Relaxed structures: amorphous SiO2/HfO2 with an oxide layer of 75% Ac and 25% Zr

Each slab has the added oxide between SiO2 below and HfO2 above. Learned potentials melted, quenched and relaxed it. DFT then relaxed only its middle, for up to 12 steps.

A slab (Ac6Hf24O109Si24Zr2), relaxed in r2SCAN:
165
Lattice="10.5 0 0 0 10.5 0 0 0 30" pbc="T T F"
O 7.074 5.351 5.421
O 8.519 3.264 5.492
O 4.987 6.878 5.581
O 9.658 9.838 5.612
O 0.181 1.954 5.76
O 0.359 4.674 5.772
O 10.15 7.222 5.783
O 5.812 2.971 5.859
O 3.707 4.437 5.895
O 2.232 6.563 5.851
O 7.643 7.976 5.861
Si 7.146 3.866 6.089
Si 6.57 6.749 6.071
Si 9.993 3.36 6.183
Si 3.713 6.039 6.243
Si 9.18 8.419 6.288
Si 0.029 0.477 6.412
Si 0.732 6.16 6.352
O 3.584 1.677 6.504
Si 4.358 3.107 6.593
O 1.559 10.446 6.62
Si 2.772 0.63 7.462
O 7.267 3.893 7.714
O 6.54 6.491 7.659
O 9.819 3.483 7.795
O 3.912 6.239 7.847
O 9.779 0.637 7.856
O 9.44 8.628 7.907
O 0.684 6.24 7.982
O 3.672 9.899 8.064
O 4.418 3.445 8.163
O 2.139 1.494 8.69
Si 8.556 4.02 8.669
Si 5.299 6.483 8.671
Si 9.726 9.904 8.932
O 8.817 5.601 8.992
O 5.27 7.974 9.266
Si 10.376 5.983 9.355
Si 4.323 9.297 9.428
O 0.703 10.008 9.636
Si 4.611 3.605 9.723
O 5.361 5.293 9.913
Si 1.42 0.926 10.075
O 5.774 2.556 10.057
O 8.56 3.311 10.103
O 8.675 9.861 10.132
O 5.227 10.445 10.066
O 0.401 4.651 10.15
O 0.216 1.972 10.377
O 0.068 7.241 10.36
O 3.188 8.733 10.44
O 3.35 3.66 10.632
Si 10.079 3.366 10.72
Si 5.777 1.177 10.94
O 7.331 1.003 11.317
O 2.271 0.872 11.412
Si 5.213 5.645 11.688
O 3.742 6.361 11.699
Si 8.361 10.181 11.73
Si 3.321 7.938 11.834
Si 0.183 7.67 11.922
O 6.299 6.784 12.024
O 5.06 1.471 12.328
O 9.889 3.588 12.298
O 9.914 9.037 12.28
O 7.19 9.182 12.311
O 1.785 7.882 12.437
O 5.41 4.303 12.481
Ac 3.069 2.693 12.811
O 10.157 6.403 12.819
O 4.512 8.579 12.765
O 9.037 0.675 12.876
Si 6.144 8.14 12.954
Ac 7.264 2.588 13.427
Si 10.143 4.814 13.381
O 1.155 4.621 13.899
Zr 0.117 10.489 14.059
O 8.765 4.692 14.213
O 1.702 1.255 14.53
O 6.408 7.919 14.513
O 5.651 1.701 15.015
O 0.412 8.87 15.023
Ac 1.533 6.832 15.06
O 9.544 0.826 15.503
O 5.664 4.878 15.795
O 3.773 7.11 15.911
Ac 7.854 6.171 16.025
O 10.359 5.761 16.33
Zr 2.252 1.733 16.449
O 7.713 3.088 16.392
O 3.546 3.278 16.44
Ac 5.091 9.222 16.35
Hf 5.678 2.833 16.585
O 0.504 3.027 16.701
O 2.863 10.323 16.809
Hf 9.24 2.042 16.968
Hf 4.222 5.521 17.006
O 7.351 8.558 17.131
O 5.527 1.318 17.922
Hf 0.228 4.663 17.943
O 2.101 5.848 17.929
O 5.387 4.258 18.23
O 5.175 6.853 18.206
O 8.817 0.592 18.362
O 8.926 5.602 18.384
O 1.76 1.426 18.457
Hf 7.813 9.311 18.836
O 9.58 3.055 18.863
Ac 1.475 9.577 18.903
O 5.475 9.467 19.101
O 9.586 8.387 19.219
O 1.674 3.98 19.586
O 3.022 7.88 19.75
Hf 5.416 0.956 19.858
O 6.955 2.575 20.042
Hf 2.191 6.012 19.956
Hf 8.839 6.635 20.036
Hf 5.125 7.664 19.957
Hf 8.883 1.693 20.1
O 4.181 2.723 20.146
Hf 5.706 4.105 20.101
O 7.181 7.849 20.098
Hf 2.246 2.182 20.185
O 7.346 0.191 20.528
O 3.531 0.332 20.536
O 0.235 5.916 20.505
O 0.26 0.726 20.563
O 7.207 5.381 20.635
O 4.051 5.543 20.573
O 1.994 1.633 22.217
O 5.499 1.63 22.217
O 8.996 1.633 22.22
O 1.993 6.884 22.219
O 5.498 6.88 22.214
O 8.999 6.881 22.214
O 1.997 4.354 22.414
O 5.497 4.353 22.407
O 8.998 4.353 22.416
O 1.996 9.605 22.416
O 5.498 9.602 22.41
O 8.996 9.604 22.411
Hf 0.245 0.22 22.703
Hf 3.747 0.217 22.699
Hf 7.247 0.219 22.701
Hf 0.247 5.469 22.702
Hf 3.747 5.468 22.698
Hf 7.247 5.467 22.697
Hf 1.997 2.881 23.803
Hf 5.496 2.882 23.8
Hf 8.996 2.881 23.806
Hf 1.996 8.132 23.804
Hf 5.497 8.13 23.8
Hf 8.996 8.131 23.8
O 0.246 1.587 24.177
O 3.746 1.585 24.172
O 7.247 1.587 24.176
O 0.247 4.03 24.23
O 3.748 4.027 24.225
O 7.243 4.029 24.227
O 0.244 6.837 24.177
O 3.748 6.834 24.172
O 7.248 6.836 24.17
O 0.244 9.279 24.228
O 3.747 9.276 24.227
O 7.245 9.278 24.227

A slab (Ac6Hf24O109Si24Zr2), relaxed in r2SCAN:
165
Lattice="10.5 0 0 0 10.5 0 0 0 30" pbc="T T F"
O 1.726 0.815 5.48
O 8.563 4.352 5.533
O 8.873 7.211 5.613
O 9.904 9.843 5.601
O 4.494 1.259 5.679
O 7.326 1.817 5.804
O 9.898 2.016 5.838
O 2.766 3.223 5.861
Si 0.227 0.651 6.142
O 5.592 3.574 6.085
O 6.58 5.995 6.142
Si 2.967 1.622 6.172
Si 8.563 2.838 6.219
Si 8.208 5.837 6.189
Si 5.797 2.002 6.347
O 1.761 5.754 6.366
Si 9.53 8.482 6.428
Si 2.728 4.519 6.815
Si 5.654 4.928 6.95
O 0.451 7.987 6.983
O 4.114 5.325 7.076
Si 1.43 6.865 7.517
O 8.553 8.902 7.642
O 0.432 0.506 7.758
O 2.876 1.287 7.766
O 8.455 3.114 7.833
O 8.64 5.703 7.76
O 5.712 1.647 7.917
O 2.737 7.598 8.147
O 2.188 3.916 8.23
O 6.353 4.644 8.397
Si 7.969 4.474 8.607
Si 1.719 0.686 8.741
O 0.811 6.047 8.769
Si 8.082 9.222 9.139
O 6.681 10.021 9.06
O 4.433 8.754 9.192
Si 5.961 0.94 9.318
Si 3.636 7.352 9.471
O 1.431 1.945 9.744
Si 2.228 3.374 9.764
O 2.218 9.996 9.754
O 8.056 7.82 9.952
O 9.036 10.235 10.025
O 4.564 0.67 10.109
O 8.356 4.489 10.143
Si 3.789 9.803 10.207
O 6.762 1.882 10.328
O 3.692 3.333 10.385
Si 1.055 6.039 10.373
O 4.842 6.661 10.399
O 2.427 6.993 10.544
O 1.427 4.495 10.678
O 0.139 6.647 11.519
Si 7.933 7.732 11.575
O 3.936 8.911 11.603
Si 9.141 10.45 11.643
Si 8.118 4.597 11.749
Si 5.041 7.611 11.768
O 6.455 8.37 11.88
O 0.15 0.421 11.988
Si 6.785 1.938 11.959
O 7.825 6.191 12.06
O 6.801 3.611 12.151
O 8.951 8.882 12.22
O 8.069 0.981 12.303
Ac 4.073 3.994 12.543
O 9.284 3.984 12.583
Ac 1.439 8.475 12.74
O 5.466 1.443 12.751
O 1.654 2.866 12.752
O 4.834 6.65 13.033
O 2.381 0.398 13.112
Si 1.073 1.395 13.065
Ac 0.433 4.655 14.019
O 2.377 6.348 13.968
Zr 4.141 0.572 14.222
O 3.705 8.993 14.223
O 0.183 1.372 14.388
O 3.899 2.644 14.575
Zr 3.938 7.205 14.915
O 0.272 8.486 14.86
O 8.988 6.346 15.128
O 6.865 3.142 15.485
O 5.388 0.147 15.795
Si 10.043 7.372 15.805
O 2.777 0.771 16.029
O 1.237 3.519 16.08
O 5.45 6.464 16.152
Ac 0.245 0.126 16.392
Hf 3.191 2.865 16.44
O 0.65 6.318 16.383
Hf 6.633 1.632 16.579
Ac 7.376 5.155 16.625
O 3.42 4.941 16.744
O 3.803 8.303 16.874
O 8.524 0.959 16.975
O 9.451 8.296 17.014
O 4.702 1.996 17.474
Hf 1.461 4.94 17.542
Hf 3.843 10.253 17.472
Hf 4.335 6.611 17.967
O 2.025 9.971 18.297
O 7.101 2.572 18.354
O 2.26 3.033 18.429
O 7.937 6.505 18.639
O 2.489 6.372 18.677
O 7.33 9.738 18.689
O 5.479 5.155 18.832
Hf 8.804 8.319 18.923
Hf 8.456 1.177 19.059
O 0.319 4.909 19.186
O 9.911 10.161 19.188
O 4.656 0.094 19.305
O 5.228 7.729 19.48
O 9.915 2.346 19.551
Ac 5.335 2.829 19.955
O 10.434 7.813 19.95
Hf 1.182 2.901 20.12
Hf 1.201 9.701 20.104
Hf 6.649 6.211 20.157
Hf 6.06 9.572 20.213
Hf 1.282 6.342 20.299
O 7.173 0.925 20.661
O 1.95 1.054 20.679
O 7.544 8.066 20.728
O 2.271 4.533 20.816
O 7.23 4.468 20.782
O 2.307 8.111 20.759
O 0.92 2.777 22.366
O 6.17 2.777 22.373
O 0.918 6.278 22.368
O 6.168 6.279 22.373
O 0.917 9.777 22.368
O 6.167 9.778 22.373
O 3.449 2.778 22.566
O 8.697 2.779 22.57
O 3.447 6.277 22.567
O 8.695 6.281 22.571
O 3.446 9.778 22.567
O 8.695 9.779 22.57
Hf 2.335 1.028 22.851
Hf 7.584 1.029 22.858
Hf 2.336 4.526 22.851
Hf 7.585 4.529 22.857
Hf 2.333 8.027 22.851
Hf 7.582 8.029 22.86
Hf 4.92 2.777 23.957
Hf 10.173 2.778 23.954
Hf 4.918 6.276 23.957
Hf 10.171 6.278 23.954
Hf 4.917 9.777 23.958
Hf 10.171 9.778 23.954
O 0.966 1.029 24.322
O 6.215 1.027 24.33
O 0.967 4.526 24.322
O 6.215 4.527 24.327
O 0.966 8.028 24.325
O 6.214 8.028 24.332
O 3.773 1.029 24.38
O 9.026 1.029 24.383
O 3.774 4.528 24.381
O 9.027 4.53 24.382
O 3.773 8.028 24.379
O 9.026 8.03 24.383

A slab (Ac6Hf24O109Si24Zr2), relaxed in r2SCAN:
165
Lattice="10.5 0 0 0 10.5 0 0 0 29" pbc="T T F"
O 9.453 1.031 5.026
O 2.692 1.472 5.038
O 0.976 9.902 5.018
O 9.105 8.671 5.224
O 3.424 9.337 5.211
O 3.265 4.152 5.261
O 4.354 6.725 5.284
O 8.498 3.562 5.407
Si 9.963 10.041 5.537
Si 2.359 10.477 5.633
O 0.69 3.065 5.656
O 5.934 4.643 5.696
Si 9.647 2.476 5.821
Si 2.338 2.895 5.788
O 8.193 6.123 5.751
Si 4.397 5.188 5.899
Si 4.208 8.184 6.031
Si 7.524 4.675 6.136
O 5.645 8.907 6.309
Si 8.807 7.499 6.357
O 10.143 7.243 7.221
O 9.979 10.101 7.159
O 2.252 0.192 7.265
O 2.799 2.696 7.345
O 9.347 2.107 7.384
O 3.351 7.867 7.384
O 7.481 0.161 7.511
O 3.961 5.355 7.467
O 7.769 8.031 7.464
Si 6.704 9.219 7.494
O 7.533 4.379 7.722
Si 9.003 0.622 7.941
Si 2.952 1.328 8.209
Si 3.072 6.487 8.219
O 1.5 6.109 8.353
O 4.458 0.77 8.473
Si 0.068 6.802 8.698
O 6.08 9.478 8.967
O 6.572 2.022 9.115
Si 7.012 3.615 9.105
O 9.565 5.666 9.229
Si 5.775 0.565 9.364
O 9.23 0.634 9.527
O 2.201 1.571 9.619
O 0.503 3.575 9.72
O 5.779 4.497 9.711
O 3.848 6.468 9.659
O 0.017 8.014 9.75
O 3.223 3.946 9.927
O 8.27 3.649 10.149
Si 1.928 3.055 10.236
Si 9.712 4.441 10.266
Si 4.357 5.055 10.276
O 5.628 0.342 10.966
Si 9.588 0.472 11.087
Si 0.344 8.301 11.351
O 0.298 9.965 11.357
O 1.668 7.52 11.738
O 8.218 0.016 11.848
O 9.895 4.822 11.796
O 10.04 1.835 11.888
O 1.933 2.934 11.876
O 4.433 5.155 11.871
Si 6.676 0.406 12.236
O 9.753 7.961 12.519
O 6.484 1.933 12.688
Si 0.788 2.269 12.863
O 5.515 7.187 13.218
O 6.281 9.763 13.345
Ac 8.118 3.77 13.352
Si 4.67 5.795 13.383
Ac 0.921 6.105 13.522
Ac 4.192 2.314 13.574
O 1.6 1.208 13.781
O 0.275 3.31 13.966
O 5.555 4.589 14.052
O 3.317 6.012 14.169
Si 5.827 8.43 14.222
O 9.092 5.864 14.457
Ac 9.335 9.398 14.454
O 8.399 1.561 14.672
O 1.121 8.362 14.905
O 7.108 7.987 15.131
O 4.548 8.876 15.115
O 5.298 1.872 15.492
O 2.902 3.264 15.466
Hf 1.358 2.149 15.699
O 7.712 4.103 15.892
Zr 2.603 9.012 15.946
Hf 8.153 6.255 16.089
O 2.598 0.432 16.208
O 10.261 0.674 16.265
Hf 8.567 2.336 16.398
O 10.34 3.409 16.517
O 9.381 7.785 16.574
Ac 5.105 4.006 16.659
Ac 5.14 0.423 17.347
O 6.98 2.146 17.727
O 6.628 5.998 17.733
O 3.743 8.614 17.735
O 9.175 5.548 17.86
O 1.271 9 17.862
O 1.444 2.15 18.012
O 6.472 8.903 18.063
Hf 0.227 0.35 18.161
O 3.945 5.644 18.217
O 1.126 5.744 18.154
Hf 10.326 7.423 18.299
Hf 0.094 3.928 18.433
O 9.403 1.886 18.546
O 4.193 2.607 18.472
Zr 5.164 7.31 18.468
O 9.361 9.546 18.739
O 3.779 0.216 19.512
Hf 7.814 5.58 19.5
Hf 2.644 9.086 19.539
Hf 2.765 1.993 19.563
Hf 7.708 2.304 19.606
Hf 2.545 5.819 19.592
Hf 7.686 9.037 19.61
O 8.944 7.289 19.733
O 9.107 3.982 19.811
O 1.28 0.325 20.01
O 6.907 0.427 20.034
O 1.624 3.902 19.986
O 6.562 3.945 20.037
O 1.252 7.452 20.038
O 3.809 7.464 20.023
O 6.482 7.274 20.099
O 2.518 2.141 21.723
O 7.769 2.14 21.724
O 2.518 5.635 21.721
O 7.767 5.637 21.725
O 2.516 9.14 21.718
O 7.766 9.138 21.723
O 5.24 2.136 21.912
O 10.49 2.144 21.919
O 5.239 5.633 21.917
O 10.488 5.639 21.916
O 5.238 9.134 21.915
O 10.489 9.14 21.919
Hf 1.104 0.391 22.205
Hf 6.355 0.386 22.205
Hf 1.108 3.892 22.207
Hf 6.358 3.885 22.205
Hf 1.103 7.389 22.202
Hf 6.354 7.385 22.206
Hf 3.772 2.135 23.306
Hf 9.021 2.14 23.31
Hf 3.769 5.633 23.306
Hf 9.02 5.637 23.309
Hf 3.767 9.134 23.303
Hf 9.017 9.138 23.308
O 2.474 0.386 23.678
O 4.916 0.385 23.727
O 7.724 0.389 23.68
O 10.165 0.39 23.73
O 2.477 3.889 23.682
O 4.919 3.882 23.731
O 7.726 3.889 23.682
O 10.169 3.891 23.735
O 2.473 7.39 23.674
O 4.914 7.383 23.73
O 7.722 7.391 23.681
O 10.165 7.387 23.731

A slab (Ac6Hf24O109Si24Zr2), relaxed in r2SCAN:
165
Lattice="10.5 0 0 0 10.5 0 0 0 30" pbc="T T F"
O 9.097 1.572 5.429
O 8.231 4.339 5.518
O 7.171 6.848 5.52
O 8.261 9.441 5.575
O 0.413 10.182 5.819
Si 9.341 0.075 6.08
Si 8.939 3.014 6.221
O 5.529 4.785 6.19
Si 7.1 5.345 6.2
Si 7.196 8.347 6.207
O 5.653 8.899 6.225
O 3.192 10.084 6.17
O 5.599 0.946 6.404
O 2.897 3.779 6.643
O 10.487 3.394 6.732
Si 4.717 10.113 6.79
Si 1.708 10.411 6.802
O 1.726 1.472 7.241
O 7.702 2.66 7.245
Si 4.393 4.19 7.248
Si 1.526 3.075 7.306
Si 6.295 1.896 7.542
O 9.164 0.213 7.698
O 7.702 8.119 7.737
O 7.541 5.536 7.759
O 5.116 2.912 7.944
O 1.435 9.415 8.059
O 4.487 10.1 8.399
O 4.138 5.215 8.481
O 6.744 0.899 8.733
Si 7.386 6.855 8.703
O 1.603 3.578 8.839
O 3.228 7.476 8.831
Si 8.28 0.438 9.019
O 5.848 6.997 9.202
Si 2.054 8.498 9.266
Si 4.346 6.469 9.416
O 9.037 1.798 9.575
O 2.665 1.364 9.709
Si 3.756 0.149 9.815
O 9.135 4.349 9.925
O 8.437 6.877 9.896
O 0.892 7.698 10.029
Si 1.974 2.754 10.167
O 2.806 9.445 10.329
O 8.657 9.956 10.27
Si 9.418 2.905 10.616
Si 8.852 5.652 10.828
O 3.126 3.526 10.938
O 4.207 5.938 10.944
O 4.779 0.469 11.021
O 0.537 2.815 11.018
O 5.699 3.799 11.648
O 10.253 5.925 11.596
Si 0.548 7.393 11.595
Si 4.208 4.469 11.654
Si 9.287 9.897 11.827
O 8.431 2.953 11.947
O 7.721 5.414 11.948
O 9.869 8.399 12.024
O 0.122 0.322 12.226
Si 7.144 3.946 12.426
Si 4.46 0.106 12.603
O 1.739 7.122 12.583
O 2.829 0.311 12.811
O 8.089 10.186 12.837
O 4.887 9.06 12.928
O 3.532 4.588 13.105
Si 1.295 0.661 13.353
O 5.385 0.882 13.674
Ac 0.474 4.48 13.665
O 1.239 2.22 13.819
O 6.981 3.923 13.992
Zr 6.7 9.403 14.138
Ac 3.021 7.987 14.466
Si 3.669 4.711 14.736
O 8.014 8.057 14.737
O 1.214 10.275 14.727
O 4.708 5.886 15.005
O 2.179 5.299 15.095
O 0.566 7.506 15.315
O 3.862 3.258 15.369
O 5.418 8.472 15.575
Ac 6.088 2.245 15.697
Ac 6.961 6.117 15.847
O 7.175 10.447 15.852
O 10.151 4.796 16.027
Ac 9.767 9.341 16.212
Ac 2.085 1.741 16.387
O 10.161 1.868 16.53
O 7.59 3.827 16.592
Hf 0.972 6.255 16.766
O 2.794 7.491 16.885
O 4.229 0.125 17.308
Hf 9.326 3.409 17.334
Hf 5.981 9.358 17.266
O 2.307 5.059 17.88
O 5.616 5.564 17.869
O 7.363 8.019 17.862
O 1.316 10.332 17.885
O 5.128 2.842 18.021
O 10.418 7.499 17.955
Hf 3.839 6.334 18.392
O 4.772 8.21 18.54
Hf 2.904 9.155 18.454
O 6.611 0.463 18.582
O 0.038 4.245 18.718
O 2.523 2.282 18.908
Hf 4.741 1.282 19.159
O 8.001 3.736 19.229
O 9.594 1.055 19.369
Hf 5.952 4.194 19.385
O 2.269 7.514 19.391
Hf 2.036 4.117 19.734
O 3.282 0.01 19.82
Zr 1.103 0.835 19.819
O 3.921 4.831 19.821
Hf 0.18 7.645 19.933
Hf 7.236 7.643 19.938
O 8.868 8.973 19.976
Hf 7.955 0.238 20.125
O 8.922 6.383 20.111
Hf 9.419 4.5 20.391
O 5.806 2.386 20.509
O 6.268 5.948 20.508
O 0.692 2.725 20.647
O 0.78 5.705 20.599
O 6.391 9.373 20.598
O 0.837 9.468 20.559
O 2.269 0.692 22.207
O 7.521 0.7 22.213
O 2.271 4.196 22.208
O 7.521 4.19 22.213
O 2.27 7.694 22.212
O 7.52 7.694 22.212
O 4.993 0.696 22.403
O 10.242 0.694 22.402
O 4.993 4.194 22.406
O 10.243 4.196 22.404
O 4.994 7.694 22.407
O 10.242 7.695 22.406
Hf 0.857 2.445 22.689
Hf 6.11 2.445 22.699
Hf 0.858 5.946 22.694
Hf 6.107 5.943 22.696
Hf 0.858 9.445 22.692
Hf 6.107 9.446 22.694
Hf 3.521 0.693 23.792
Hf 8.773 0.694 23.797
Hf 3.521 4.192 23.795
Hf 8.773 4.193 23.797
Hf 3.522 7.693 23.796
Hf 8.772 7.694 23.796
O 2.227 2.445 24.162
O 4.668 2.442 24.221
O 7.478 2.447 24.176
O 9.921 2.443 24.218
O 2.227 5.945 24.169
O 4.669 5.943 24.221
O 7.478 5.946 24.169
O 9.919 5.944 24.22
O 2.227 9.448 24.167
O 4.668 9.444 24.218
O 7.478 9.448 24.167
O 9.919 9.445 24.22

A slab (Ac6Hf24O109Si24Zr2), relaxed in r2SCAN:
165
Lattice="10.5 0 0 0 10.5 0 0 0 30" pbc="T T F"
O 8.393 4.509 5.276
O 8.244 7.063 5.265
O 7.973 9.884 5.35
O 0.347 5.81 5.487
O 7.394 2.097 5.618
O 5.726 4.216 5.75
O 3.001 4.612 5.779
Si 9.213 5.822 5.802
O 9.852 1.128 5.954
Si 8.248 0.815 6.126
Si 7.237 3.66 6.054
Si 8.273 8.459 6.107
O 0.649 3.451 6.197
Si 1.443 4.853 6.29
O 4.195 2.248 6.387
Si 4.308 3.884 6.474
O 9.821 8.393 6.543
Si 0.405 1.994 6.834
O 1.873 1.411 7.085
O 9.158 5.789 7.429
O 1.326 9.439 7.354
Si 3.43 1.327 7.474
O 7.431 8.527 7.522
O 3.8 10.243 7.579
O 7.784 0.582 7.68
O 7.485 3.846 7.667
O 1.698 5.361 7.821
Si 0.031 8.687 7.946
O 4.382 4.26 8.078
O 3.086 7.684 8.141
O 10.147 2.132 8.229
Si 2.68 9.255 8.201
Si 8.338 4.94 8.525
Si 7.905 9.722 8.561
Si 1.965 6.646 8.76
O 0.535 7.417 8.817
O 3.798 1.893 8.946
O 9.495 9.501 8.89
Si 4.562 3.275 9.389
O 9.477 4.263 9.503
O 6.063 2.696 9.643
O 7.36 5.685 9.575
Si 9.945 2.709 9.7
O 2.464 9.66 9.766
O 7.102 9.76 9.955
O 2.074 6.05 10.227
O 8.63 1.976 10.309
O 0.784 2.443 10.549
O 4.187 4.238 10.662
Si 7.155 2.398 10.787
Si 7.22 5.396 11.166
Si 2.346 9.517 11.367
O 7.2 3.809 11.61
Si 7.26 10.056 11.582
O 6.675 1.157 11.736
O 5.8 6.016 11.659
Si 1.737 6.598 11.692
O 1.408 8.189 11.69
Si 1.688 1.917 11.826
O 3.259 2.007 11.791
O 1.432 0.235 11.979
Si 4.422 5.17 11.987
O 8.44 6.051 11.97
O 3.726 9.195 12.088
O 8.716 9.933 12.153
O 3.13 6.136 12.383
O 6.227 9.157 12.442
O 0.556 5.949 12.575
O 1.09 2.731 13.076
Si 9.517 5.958 13.197
Si 4.844 8.91 13.293
O 4.658 4.468 13.404
Ac 4.878 1.981 13.615
Ac 10.352 9.383 13.805
O 9.311 4.587 14.011
O 4.846 7.468 14.008
O 9.234 7.197 14.127
O 4.64 10.117 14.355
Zr 0.091 3.148 14.742
Ac 6.519 5.722 14.803
O 2.016 8.463 14.752
O 10.243 1.183 14.86
O 6.561 3.119 15.007
Ac 2.608 6.231 15.081
O 3.438 2.015 15.6
O 1.483 3.997 15.909
Ac 2.932 10.186 16.199
O 0.096 9.656 16.402
O 9.204 3.003 16.469
O 4.202 5.037 16.645
O 6.229 7.552 16.619
O 7.692 0.633 16.728
O 0.62 6.447 16.716
Hf 9.722 0.915 16.833
Hf 7.09 2.836 16.817
Hf 3.385 3.247 17.131
O 6.904 4.841 17.071
O 0.943 1.841 17.535
Hf 6.81 9.302 17.562
O 4.981 10.156 17.588
O 5.278 2.513 17.745
Zr 0.248 8.06 17.699
Ac 10.453 4.498 18.111
O 8.743 8.576 18.054
Hf 5.9 6.293 18.216
O 2.094 8.822 18.264
O 3.104 1.521 18.791
O 2.401 4.224 18.797
O 9.762 0.578 18.931
O 8.193 2.829 19.073
O 3.927 6.878 19.105
O 6.874 0.144 19.225
Hf 4.966 0.921 19.228
O 7.89 5.724 19.215
O 6.531 7.968 19.153
O 10.284 6.87 19.322
Hf 1.233 1.059 19.413
O 5.426 5.059 19.898
Hf 8.483 7.658 19.923
Hf 3.383 5.211 20.139
Hf 2.917 8.424 20.084
Hf 8.286 0.985 20.2
Hf 7.277 4.142 20.251
O 4.313 9.77 20.299
O 5.918 2.458 20.477
O 1.243 9.766 20.532
O 0.6 2.387 20.631
O 8.717 9.595 20.806
O 2.084 6.539 20.933
O 7.31 6.851 21.579
O 8.892 3.786 21.793
O 9.693 7.718 21.795
O 3.992 4.287 22.076
O 4.009 0.908 22.236
O 6.622 0.906 22.185
O 9.329 1.01 22.214
O 6.52 4.353 22.195
O 4.059 7.758 22.2
Hf 10.417 9.818 22.15
O 1.238 4.38 22.419
Hf 0.568 6.377 22.402
Hf 5.499 2.634 22.572
Hf 5.605 6.168 22.602
O 1.309 0.722 22.743
Hf 0.167 2.579 22.679
O 1.331 8.325 22.949
Hf 5.406 9.847 22.914
Hf 8.18 7.589 23.273
O 6.205 8.116 23.403
Hf 8.091 4.281 23.597
O 9.484 6.013 23.609
Hf 7.959 0.968 23.75
Hf 2.785 4.383 23.721
O 8.919 9.489 23.712
Hf 2.885 1.104 23.882
Hf 3.025 7.73 23.858
O 4.132 2.704 24.112
O 6.853 2.72 24.08
O 4.21 5.996 24.121
O 7.054 5.955 24.099
O 9.328 2.637 24.231
O 1.756 6.139 24.163
O 1.654 2.713 24.284
O 3.586 9.685 24.307
O 6.343 0.024 24.489
